Relaxed structures from a DFT study of these cases:
- interstitial Cl in CaSi (Cmcm)
- off-center Cl on Ca's site in CaSi (Cmcm)
- off-center Cl on Si's site in CaSi (Cmcm)

They can include metastable forms and reference structures, such as a clean host or a free molecule. Learned potentials proposed many of the starting structures, and made any amorphous part.

A periodic cell (Ca96ClSi96), relaxed in r2SCAN:
193
Lattice="18.1687 0 0 -9.0843 10.7048 -11.6969 -9.0843 10.7048 11.6969" pbc="T T T"
Si -6.802 11.426 -10.716
Si -2.271 11.439 -10.724
Si 2.26 11.426 -10.716
Si 6.813 11.243 -10.591
Si -6.813 9.962 -8.766
Si -2.271 9.971 -8.773
Si 2.271 9.962 -8.766
Ca -9.109 12.166 -8.774
Ca -4.545 12.186 -8.779
Ca 0.002 12.186 -8.779
Ca 4.567 12.166 -8.774
Si 6.813 9.805 -8.68
Ca -4.546 9.23 -6.825
Ca 0.003 9.23 -6.825
Ca 4.533 9.197 -6.8
Ca 9.093 9.197 -6.8
Si -6.82 11.444 -6.829
Si -2.271 11.448 -6.831
Si 2.278 11.444 -6.829
Si 6.813 11.395 -6.828
Ca -11.355 14.577 -6.833
Ca -6.819 14.571 -6.833
Ca -2.271 14.568 -6.833
Ca 2.277 14.571 -6.833
Si 0.014 4.649 -4.876
Si 4.539 4.608 -4.865
Si 9.087 4.608 -4.865
Si 13.612 4.649 -4.876
Ca 6.813 6.827 -4.873
Ca -2.271 6.883 -4.903
Ca 2.282 6.85 -4.886
Ca 11.345 6.85 -4.886
Si -6.817 9.982 -4.876
Si -2.271 9.99 -4.879
Si 2.275 9.982 -4.876
Si 6.813 9.971 -4.853
Ca -9.091 12.186 -4.881
Ca -4.547 12.192 -4.881
Ca 0.004 12.192 -4.881
Ca 4.549 12.186 -4.881
Si -9.087 15.32 -4.878
Si -4.549 15.307 -4.879
Si 0.007 15.307 -4.879
Si 4.545 15.32 -4.878
Ca -2.271 4.033 -3.012
Si -4.561 6.172 -2.95
Si 0.019 6.172 -2.95
Ca 2.266 3.887 -2.914
Ca 6.813 3.869 -2.92
Ca 11.36 3.887 -2.914
Si 4.545 6.09 -2.926
Si 9.081 6.09 -2.926
Ca 4.544 9.23 -2.923
Ca 9.082 9.23 -2.923
Ca -4.547 9.253 -2.93
Ca 0.005 9.253 -2.93
Si 6.813 11.444 -2.921
Si -6.82 11.453 -2.928
Si -2.271 11.456 -2.927
Si 2.278 11.453 -2.928
Ca -11.355 14.574 -2.927
Ca -6.821 14.57 -2.927
Ca -2.271 14.568 -2.926
Ca 2.278 14.57 -2.927
Si -13.623 16.787 -2.926
Si -9.087 16.787 -2.926
Si -4.548 16.77 -2.926
Si 0.006 16.77 -2.926
Ca 0.081 1.409 -0.975
Ca 13.546 1.409 -0.975
Ca 4.543 1.478 -0.975
Ca 9.083 1.478 -0.975
Cl 15.898 2.507 -0.975
Si 4.548 4.624 -0.975
Si 9.079 4.624 -0.975
Si 0.12 4.782 -0.975
Si 13.507 4.782 -0.975
Ca 6.813 6.839 -0.975
Ca -2.271 6.885 -0.975
Ca 2.31 6.892 -0.975
Ca 11.316 6.892 -0.975
Si -6.82 9.993 -0.975
Si -2.271 9.992 -0.975
Si 2.278 9.993 -0.975
Si 6.813 9.977 -0.975
Ca -9.088 12.196 -0.975
Ca -4.546 12.195 -0.975
Ca 0.004 12.195 -0.975
Ca 4.546 12.196 -0.975
Si -9.088 15.32 -0.975
Si -4.548 15.307 -0.975
Si 0.006 15.307 -0.975
Si 4.546 15.32 -0.975
Ca -11.355 17.537 -0.975
Ca -6.817 17.526 -0.975
Ca -2.271 17.509 -0.975
Ca 2.275 17.526 -0.975
Ca 2.266 3.887 0.964
Ca 6.813 3.869 0.97
Ca 11.36 3.887 0.964
Si 4.545 6.09 0.977
Si 9.081 6.09 0.977
Si -4.561 6.172 1.001
Si 0.019 6.172 1.001
Ca 4.544 9.23 0.973
Ca 9.082 9.23 0.973
Ca -4.547 9.253 0.981
Ca 0.005 9.253 0.981
Si 6.813 11.444 0.971
Si -6.82 11.453 0.978
Si -2.271 11.456 0.978
Si 2.278 11.453 0.978
Ca -11.355 14.574 0.978
Ca -6.821 14.57 0.978
Ca -2.271 14.568 0.977
Ca 2.278 14.57 0.978
Si -13.623 16.787 0.976
Si -9.087 16.787 0.976
Si -4.548 16.77 0.977
Si 0.006 16.77 0.977
Ca -13.621 19.92 0.977
Ca -9.09 19.92 0.977
Ca -4.55 19.893 0.986
Ca 0.008 19.893 0.986
Ca -2.271 4.033 1.062
Si 0.014 4.649 2.926
Si 4.539 4.608 2.915
Si 9.087 4.608 2.915
Si 13.612 4.649 2.926
Ca 6.813 6.827 2.924
Ca 2.282 6.85 2.936
Ca 11.345 6.85 2.936
Si -6.817 9.982 2.926
Si -2.271 9.99 2.93
Si 2.275 9.982 2.926
Si 6.813 9.971 2.904
Ca -9.091 12.186 2.931
Ca -4.547 12.192 2.931
Ca 0.004 12.192 2.931
Ca 4.549 12.186 2.931
Si -9.087 15.32 2.928
Si -4.549 15.307 2.93
Si 0.007 15.307 2.93
Si 4.545 15.32 2.928
Ca -11.355 17.541 2.922
Ca -6.812 17.533 2.924
Ca -2.271 17.49 2.938
Ca 2.27 17.533 2.924
Ca -2.271 6.883 2.953
Si -4.546 6.099 4.884
Si 0.003 6.099 4.884
Si 4.538 6.067 4.865
Si 9.088 6.067 4.865
Ca -4.546 9.23 4.875
Ca 0.003 9.23 4.875
Ca 4.533 9.197 4.851
Ca 9.093 9.197 4.851
Si -6.82 11.444 4.879
Si -2.271 11.448 4.881
Si 2.278 11.444 4.879
Si 6.813 11.395 4.879
Ca -11.355 14.577 4.884
Ca -6.819 14.571 4.883
Ca -2.271 14.568 4.884
Ca 2.277 14.571 4.883
Si -13.63 16.804 4.863
Si -9.081 16.804 4.863
Si -4.546 16.772 4.882
Si 0.004 16.772 4.882
Si 6.813 9.805 6.73
Ca -2.271 6.837 6.825
Ca 2.272 6.828 6.824
Ca 6.813 6.785 6.809
Ca 11.354 6.828 6.824
Si -6.813 9.962 6.816
Si -2.271 9.971 6.823
Si 2.271 9.962 6.816
Ca -9.109 12.166 6.824
Ca -4.545 12.186 6.829
Ca 0.002 12.186 6.829
Ca 4.567 12.166 6.824
Si 6.813 11.243 8.641
Ca -4.537 9.215 8.77
Ca -0.005 9.215 8.77
Ca 4.534 9.188 8.762
Ca 9.093 9.188 8.762
Si -6.802 11.426 8.767
Si -2.271 11.439 8.775
Si 2.26 11.426 8.767
Si -6.799 9.947 10.722
Si 2.257 9.947 10.722
Si 6.813 9.871 10.722
Si -2.271 9.967 10.722

A periodic cell (Ca95ClSi96), relaxed in r2SCAN:
192
Lattice="18.1687 0 0 -9.0843 10.7048 -11.6969 -9.0843 10.7048 11.6969" pbc="T T T"
Si -6.826 11.447 -10.736
Si -2.271 11.432 -10.723
Si 2.284 11.447 -10.736
Si 6.813 11.401 -10.714
Si -6.818 9.976 -8.783
Si -2.271 9.961 -8.777
Si 2.276 9.976 -8.783
Si 6.813 9.959 -8.772
Ca -9.089 12.197 -8.799
Ca -4.545 12.179 -8.777
Ca 0.002 12.179 -8.777
Ca 4.547 12.197 -8.799
Ca -11.355 14.587 -6.85
Ca -4.543 9.214 -6.821
Ca 0.001 9.214 -6.821
Ca 4.543 9.229 -6.831
Ca 9.084 9.229 -6.831
Si -6.816 11.442 -6.831
Si -2.271 11.417 -6.819
Si 2.274 11.442 -6.831
Si 6.813 11.45 -6.84
Ca -6.82 14.569 -6.832
Ca -2.271 14.554 -6.825
Ca 2.278 14.569 -6.832
Si 0.049 4.637 -4.851
Si 4.564 4.628 -4.876
Si 9.062 4.628 -4.876
Si 13.578 4.637 -4.851
Ca 2.299 6.846 -4.873
Ca 6.813 6.848 -4.879
Ca 11.327 6.846 -4.873
Si -2.271 9.937 -4.868
Si -6.821 9.977 -4.878
Si 2.279 9.977 -4.878
Si 6.813 9.989 -4.883
Ca -9.087 12.197 -4.883
Ca -4.541 12.171 -4.874
Ca -0.001 12.171 -4.874
Ca 4.544 12.197 -4.883
Si -9.088 15.325 -4.878
Si -4.55 15.299 -4.874
Si 0.008 15.299 -4.874
Si 4.546 15.325 -4.878
Ca -2.271 6.715 -4.777
Ca 2.323 3.897 -2.915
Ca 6.813 3.875 -2.922
Ca 11.303 3.897 -2.915
Si -4.628 6.1 -2.904
Si 0.086 6.1 -2.904
Si 4.577 6.098 -2.926
Si 9.05 6.098 -2.926
Ca -4.55 9.206 -2.92
Ca 0.008 9.206 -2.92
Ca 4.554 9.243 -2.932
Ca 9.073 9.243 -2.932
Si -6.818 11.449 -2.929
Si -2.271 11.415 -2.924
Si 2.276 11.449 -2.929
Si 6.813 11.454 -2.929
Ca -11.355 14.583 -2.926
Ca -6.82 14.57 -2.923
Ca -2.271 14.552 -2.92
Ca 2.278 14.57 -2.923
Si -13.624 16.795 -2.925
Si -9.087 16.795 -2.925
Si -4.548 16.766 -2.923
Si 0.006 16.766 -2.923
Cl -2.271 3.15 -1.765
Ca -0.124 1.554 -1.061
Ca 13.751 1.554 -1.061
Ca -2.271 6.702 -1.063
Ca 4.544 1.485 -0.976
Ca 9.083 1.485 -0.976
Si 4.576 4.639 -0.967
Si 9.051 4.639 -0.967
Ca 2.37 6.911 -0.967
Ca 6.813 6.854 -0.966
Ca 11.257 6.911 -0.967
Si -2.271 9.941 -0.977
Si -6.825 9.997 -0.971
Si 2.283 9.997 -0.971
Si 6.813 9.99 -0.975
Ca -9.087 12.202 -0.975
Ca -4.54 12.179 -0.976
Ca -0.002 12.179 -0.976
Ca 4.545 12.202 -0.975
Si -9.087 15.328 -0.972
Si -4.548 15.306 -0.97
Si 0.006 15.306 -0.97
Si 4.545 15.328 -0.972
Ca -11.355 17.544 -0.97
Ca -6.814 17.536 -0.971
Ca -2.271 17.51 -0.971
Ca 2.272 17.536 -0.971
Si 0.301 4.76 -0.92
Si 13.325 4.76 -0.92
Ca -2.271 3.878 0.873
Ca 2.303 3.866 0.976
Ca 6.813 3.869 0.98
Ca 11.323 3.866 0.976
Si -4.553 6.145 0.987
Si 0.011 6.145 0.987
Si 4.559 6.094 0.994
Si 9.067 6.094 0.994
Ca -4.543 9.236 0.976
Ca 0.001 9.236 0.976
Ca 4.549 9.24 0.982
Ca 9.078 9.24 0.982
Si -2.271 11.429 0.971
Si -6.819 11.456 0.982
Si 2.277 11.456 0.982
Si 6.813 11.461 0.974
Ca -11.355 14.585 0.988
Ca -6.819 14.576 0.984
Ca -2.271 14.566 0.979
Ca 2.277 14.576 0.984
Si -13.624 16.792 0.985
Si -9.087 16.792 0.985
Si -4.547 16.78 0.977
Si 0.005 16.78 0.977
Ca -13.633 19.93 0.968
Ca -9.078 19.93 0.968
Ca -4.548 19.925 0.967
Ca 0.005 19.925 0.967
Si 0.005 4.635 2.903
Si 4.549 4.602 2.925
Si 9.078 4.602 2.925
Si 13.622 4.635 2.903
Ca -2.271 6.841 2.905
Ca 2.281 6.846 2.94
Ca 6.813 6.835 2.946
Ca 11.346 6.846 2.94
Si -6.818 9.986 2.931
Si -2.271 9.974 2.93
Si 2.276 9.986 2.931
Si 6.813 9.986 2.912
Ca -9.092 12.194 2.942
Ca -4.545 12.189 2.93
Ca 0.003 12.189 2.93
Ca 4.55 12.194 2.942
Si -9.086 15.331 2.946
Si -4.544 15.317 2.929
Si 0.002 15.317 2.929
Si 4.543 15.331 2.946
Ca -6.81 17.544 2.923
Ca -2.271 17.534 2.916
Ca 2.268 17.544 2.923
Ca -11.355 17.539 2.951
Si -4.543 6.09 4.87
Si 0.001 6.09 4.87
Si 4.535 6.06 4.871
Si 9.091 6.06 4.871
Ca -4.548 9.229 4.877
Ca 0.005 9.229 4.877
Ca 4.528 9.199 4.855
Ca 9.099 9.199 4.855
Si -2.271 11.441 4.877
Si 6.813 11.391 4.893
Si -6.829 11.454 4.885
Si 2.286 11.454 4.885
Ca -11.355 14.584 4.936
Ca -6.814 14.575 4.895
Ca -2.271 14.574 4.872
Ca 2.272 14.575 4.895
Si -13.639 16.799 4.896
Si -9.072 16.799 4.896
Si -4.538 16.796 4.868
Si -0.004 16.796 4.868
Si 6.813 9.746 6.706
Ca -2.271 6.84 6.818
Ca 2.271 6.829 6.82
Ca 6.813 6.768 6.811
Ca 11.355 6.829 6.82
Si -6.821 9.983 6.824
Si -2.271 9.969 6.826
Si 2.279 9.983 6.824
Ca -4.545 12.192 6.826
Ca 0.003 12.192 6.826
Ca -9.167 12.202 6.874
Ca 4.625 12.202 6.874
Si 6.813 11.083 8.674
Ca -4.551 9.229 8.771
Ca 0.009 9.229 8.771
Ca 4.515 9.183 8.765
Ca 9.111 9.183 8.765
Si -2.271 11.44 8.773
Si -6.838 11.457 8.773
Si 2.296 11.457 8.773
Si -6.824 9.982 10.716
Si -2.271 9.966 10.719
Si 2.282 9.982 10.716
Si 6.813 9.857 10.751

A periodic cell (Ca96ClSi95), relaxed in r2SCAN:
192
Lattice="18.1687 0 0 -9.0843 10.7048 -11.6969 -9.0843 10.7048 11.6969" pbc="T T T"
Si -6.846 11.437 -10.731
Si -2.271 11.439 -10.737
Si 2.304 11.437 -10.731
Si 6.813 11.375 -10.68
Si -6.819 9.972 -8.773
Si -2.271 9.972 -8.784
Si 2.277 9.972 -8.773
Ca -9.096 12.186 -8.762
Ca -4.551 12.18 -8.787
Ca 0.009 12.18 -8.787
Ca 4.554 12.186 -8.762
Si 6.813 10.001 -8.71
Ca -4.547 9.232 -6.832
Ca 0.005 9.232 -6.832
Ca 4.545 9.221 -6.809
Ca 9.081 9.221 -6.809
Si -6.819 11.442 -6.825
Si -2.271 11.445 -6.835
Si 2.277 11.442 -6.825
Si 6.813 11.454 -6.778
Ca -11.355 14.583 -6.812
Ca -6.822 14.566 -6.827
Ca -2.271 14.56 -6.838
Ca 2.28 14.566 -6.827
Si 4.536 4.611 -4.869
Si 9.091 4.611 -4.869
Si 0.002 4.653 -4.88
Si 13.624 4.653 -4.88
Ca 2.281 6.845 -4.88
Ca 6.813 6.828 -4.871
Ca 11.345 6.845 -4.88
Ca -2.271 6.897 -4.912
Si -6.814 9.974 -4.875
Si -2.271 9.986 -4.88
Si 2.272 9.974 -4.875
Si 6.813 9.972 -4.86
Ca -9.083 12.195 -4.864
Ca -4.544 12.187 -4.879
Ca 0.002 12.187 -4.879
Ca 4.541 12.195 -4.864
Si -9.082 15.328 -4.87
Si -4.548 15.301 -4.876
Si 0.006 15.301 -4.876
Si 4.54 15.328 -4.87
Ca 2.245 3.871 -2.924
Ca 6.813 3.864 -2.924
Ca 11.382 3.871 -2.924
Ca -2.271 4.24 -2.924
Si -4.577 6.144 -2.924
Si 0.035 6.144 -2.924
Si 4.542 6.083 -2.924
Si 9.084 6.083 -2.924
Ca -4.544 9.242 -2.924
Ca 0.002 9.242 -2.924
Ca 4.541 9.222 -2.924
Ca 9.085 9.222 -2.924
Si -6.814 11.443 -2.924
Si -2.271 11.449 -2.924
Si 2.272 11.443 -2.924
Si 6.813 11.434 -2.924
Ca -11.355 14.584 -2.924
Ca -6.817 14.572 -2.924
Ca -2.271 14.57 -2.924
Ca 2.274 14.572 -2.924
Si -13.633 16.8 -2.924
Si -9.078 16.8 -2.924
Si -4.54 16.769 -2.924
Si -0.002 16.769 -2.924
Ca -0.111 1.454 -0.961
Ca 4.51 1.476 -0.985
Ca 9.116 1.476 -0.985
Ca 13.737 1.454 -0.961
Si 4.536 4.611 -0.98
Si 9.091 4.611 -0.98
Si 0.002 4.653 -0.969
Si 13.624 4.653 -0.969
Ca 2.281 6.845 -0.969
Ca 6.813 6.828 -0.977
Ca 11.345 6.845 -0.969
Si -6.814 9.974 -0.974
Si -2.271 9.986 -0.969
Si 2.272 9.974 -0.974
Si 6.813 9.972 -0.988
Ca -9.083 12.195 -0.984
Ca -4.544 12.187 -0.97
Ca 0.002 12.187 -0.97
Ca 4.541 12.195 -0.984
Si -9.082 15.328 -0.978
Si -4.548 15.301 -0.973
Si 0.006 15.301 -0.973
Si 4.54 15.328 -0.978
Ca -11.355 17.546 -0.979
Ca -6.8 17.535 -0.975
Ca 2.258 17.535 -0.975
Ca -2.271 6.897 -0.936
Ca -2.271 17.496 -0.928
Si -2.271 20.462 -0.771
Si 6.813 11.454 0.929
Ca -2.271 3.892 0.981
Ca 2.254 3.863 0.964
Ca 6.813 3.861 0.964
Ca 11.373 3.863 0.964
Si -4.545 6.105 0.987
Si 0.002 6.105 0.987
Si 4.542 6.078 0.975
Si 9.084 6.078 0.975
Ca -4.547 9.232 0.984
Ca 0.005 9.232 0.984
Ca 4.545 9.221 0.96
Ca 9.081 9.221 0.96
Si -6.819 11.442 0.976
Si -2.271 11.445 0.987
Si 2.277 11.442 0.976
Ca -11.355 14.583 0.964
Ca -6.822 14.566 0.979
Ca -2.271 14.56 0.989
Ca 2.28 14.566 0.979
Si -4.551 16.745 0.995
Si 0.009 16.745 0.995
Si -13.629 16.796 0.97
Si -9.082 16.796 0.97
Ca -13.638 19.933 0.962
Ca -9.073 19.933 0.962
Ca -4.529 19.887 1.007
Ca -0.013 19.887 1.007
Si -0.002 4.623 2.927
Si 4.534 4.588 2.905
Si 9.093 4.588 2.905
Si 13.628 4.623 2.927
Ca -2.271 6.845 2.939
Ca 2.275 6.829 2.924
Ca 6.813 6.828 2.941
Ca 11.351 6.829 2.924
Si -6.819 9.972 2.924
Si -2.271 9.972 2.936
Si 2.277 9.972 2.924
Si 6.813 10.001 2.861
Ca -9.096 12.186 2.914
Ca -4.551 12.18 2.939
Ca 0.009 12.18 2.939
Ca 4.554 12.186 2.914
Si -9.086 15.328 2.922
Si -4.551 15.293 2.944
Si 0.009 15.293 2.944
Si 4.544 15.328 2.922
Ca -11.355 17.55 2.909
Ca -6.809 17.534 2.925
Ca -2.271 17.533 2.907
Ca 2.267 17.534 2.925
Ca 4.555 9.183 4.842
Ca 9.071 9.183 4.842
Si 6.813 11.375 4.832
Si 4.533 6.04 4.854
Si 9.094 6.04 4.854
Si -4.545 6.092 4.878
Si 0.003 6.092 4.878
Ca -4.553 9.228 4.887
Ca 0.011 9.228 4.887
Si -6.846 11.437 4.883
Si -2.271 11.439 4.889
Si 2.304 11.437 4.883
Ca -11.355 14.597 4.867
Ca -6.831 14.568 4.884
Ca -2.271 14.565 4.884
Ca 2.289 14.568 4.884
Si -13.629 16.81 4.861
Si -9.082 16.81 4.861
Si -4.542 16.783 4.874
Si 0 16.783 4.874
Si 6.813 9.757 6.619
Ca -2.271 6.841 6.828
Ca 2.285 6.83 6.824
Ca 6.813 6.791 6.776
Ca 11.342 6.83 6.824
Si -6.84 9.961 6.826
Si -2.271 9.969 6.831
Si 2.297 9.961 6.826
Ca -9.195 12.158 6.81
Ca -4.574 12.181 6.833
Ca 0.032 12.181 6.833
Ca 4.653 12.158 6.81
Ca -4.568 9.226 8.773
Ca 0.026 9.226 8.773
Ca 4.659 9.186 8.773
Ca 8.968 9.186 8.773
Si -6.933 11.439 8.773
Si -2.271 11.444 8.773
Si 2.391 11.439 8.773
Cl 6.813 12.394 8.773
Si -6.84 9.961 10.719
Si -2.271 9.969 10.714
Si 2.297 9.961 10.719
